Relaxed surfaces of NiGeSb (Pbca)

Miller indices refer to the conventional cell with roughly a = 6.2 Å, b = 6.3 Å, c = 10.8 Å. A slab's termination, or an adsorbate's site, needn't be the most stable one. Unless it was free, the lattice is the bulk crystal's, which may come from another functional.

A (010) slab (16 Ge, 16 Ni and 16 Sb atoms), relaxed in RPBE:
48
Lattice="6.3103 0 0 0 11.1243 0 0 0 26.8976" pbc="T T F"
Ge 4.999 6.073 7.665
Ge 1.844 10.613 7.665
Sb 2.513 7.529 8.27
Sb 5.669 9.158 8.27
Sb 0.204 2.179 8.657
Sb 3.36 3.384 8.657
Ni 0.194 6.908 9.377
Ni 3.349 9.779 9.377
Ni 2.369 1.091 9.532
Ni 5.524 4.471 9.532
Ge 4.614 0.558 9.903
Ge 1.459 5.004 9.903
Ge 4.278 6.502 10.32
Ge 1.123 10.184 10.32
Ni 0.204 1.166 11.198
Ni 3.359 4.397 11.198
Sb 0.911 7.543 11.798
Sb 4.066 9.144 11.798
Sb 2.595 2.026 11.937
Sb 5.75 3.536 11.937
Ni 3.305 6.766 12.549
Ni 0.15 9.92 12.549
Ge 5.424 0.798 13.319
Ge 2.268 4.764 13.319
Ge 5.424 6.36 13.578
Ge 2.268 10.326 13.578
Ni 3.305 1.204 14.349
Ni 0.15 4.358 14.349
Sb 2.595 7.588 14.96
Sb 5.75 9.098 14.96
Sb 0.911 1.98 15.1
Sb 4.066 3.582 15.1
Ni 0.204 6.728 15.699
Ni 3.359 9.959 15.699
Ge 4.278 0.94 16.578
Ge 1.123 4.622 16.578
Ge 4.614 6.12 16.994
Ge 1.459 10.566 16.994
Ni 2.369 6.653 17.365
Ni 5.524 10.034 17.365
Ni 0.194 1.346 17.52
Ni 3.349 4.217 17.52
Sb 0.204 7.741 18.241
Sb 3.36 8.946 18.241
Sb 2.513 1.966 18.628
Sb 5.669 3.596 18.628
Ge 4.999 0.511 19.232
Ge 1.844 5.051 19.232

A (010) slab with OH added as an adsorbate (16 Ge, 1 H, 16 Ni, 1 O and 16 Sb atoms), relaxed in RPBE with the first 34 atoms held:
50
Lattice="6.3103 0 0 0 11.1243 0 0 0 26.8976" pbc="T T F"
Ge 4.999 6.073 6.415
Ge 1.844 10.613 6.415
Sb 2.513 7.529 7.02
Sb 5.669 9.158 7.02
Sb 0.204 2.179 7.407
Sb 3.36 3.384 7.407
Ni 0.194 6.908 8.127
Ni 3.349 9.779 8.127
Ni 2.369 1.091 8.282
Ni 5.524 4.471 8.282
Ge 4.614 0.558 8.653
Ge 1.459 5.004 8.653
Ge 4.278 6.502 9.07
Ge 1.123 10.184 9.07
Ni 0.204 1.166 9.948
Ni 3.359 4.397 9.948
Sb 0.911 7.543 10.548
Sb 4.066 9.144 10.548
Sb 2.595 2.026 10.687
Sb 5.75 3.536 10.687
Ni 3.305 6.766 11.299
Ni 0.15 9.92 11.299
Ge 5.424 0.798 12.069
Ge 2.268 4.764 12.069
Ge 5.424 6.36 12.328
Ge 2.268 10.326 12.328
Ni 3.305 1.204 13.099
Ni 0.15 4.358 13.099
Sb 2.595 7.588 13.71
Sb 5.75 9.098 13.71
Sb 0.911 1.98 13.85
Sb 4.066 3.582 13.85
Ni 0.204 6.728 14.449
Ni 3.359 9.959 14.449
Ge 4.283 0.959 15.266
Ge 1.142 4.624 15.327
Ge 1.438 10.531 15.716
Ge 4.624 6.12 15.755
Ni 2.377 6.641 16.117
Ni 5.5 10.043 16.16
Ni 0.204 1.326 16.3
Ni 3.377 4.211 16.297
Sb 0.209 7.735 16.996
Sb 3.331 8.94 16.99
Sb 2.582 1.922 17.322
Sb 5.704 3.601 17.374
Ge 5.013 0.502 17.999
Ge 1.856 5.058 17.994
O 5.456 0.115 19.74
H 4.783 0.459 20.351
